Relaxed structures: RbLiMgF4

Hydrostatic pressure was applied to RbLiMgF4. The atoms and the lattice relaxed at each pressure.

RbLiMgF4 (P4/mmm), unstable to distortion according to a learned potential, relaxed in PBEsol (VASP):
{"group": "P4/mmm", "cell": {"a": 3.897, "c": 6.858}, "sites": [["F", "2f", 0, 0.5, 0], ["F", "2g", 0, 0, 0.283], ["Li", "1c", 0.5, 0.5, 0], ["Mg", "1a", 0, 0, 0], ["Rb", "1d", 0.5, 0.5, 0.5]]}

RbLiMgF4 (P4/mmm), at 2 GPa, relaxed in PBEsol (VASP):
{"group": "P4/mmm", "cell": {"a": 3.853, "c": 6.681}, "sites": [["F", "2f", 0, 0.5, 0], ["F", "2g", 0, 0, 0.2884], ["Li", "1c", 0.5, 0.5, 0], ["Mg", "1a", 0, 0, 0], ["Rb", "1d", 0.5, 0.5, 0.5]]}

RbLiMgF4 (P4/mmm), at 4 GPa, relaxed in PBEsol (VASP):
{"group": "P4/mmm", "cell": {"a": 3.818, "c": 6.54}, "sites": [["F", "2f", 0, 0.5, 0], ["F", "2g", 0, 0, 0.2926], ["Li", "1c", 0.5, 0.5, 0], ["Mg", "1a", 0, 0, 0], ["Rb", "1d", 0.5, 0.5, 0.5]]}

RbLiMgF4 (P4/mmm), at 8 GPa, relaxed in PBEsol (VASP):
{"group": "P4/mmm", "cell": {"a": 3.761, "c": 6.338}, "sites": [["F", "2f", 0, 0.5, 0], ["F", "2g", 0, 0, 0.2984], ["Li", "1c", 0.5, 0.5, 0], ["Mg", "1a", 0, 0, 0], ["Rb", "1d", 0.5, 0.5, 0.5]]}
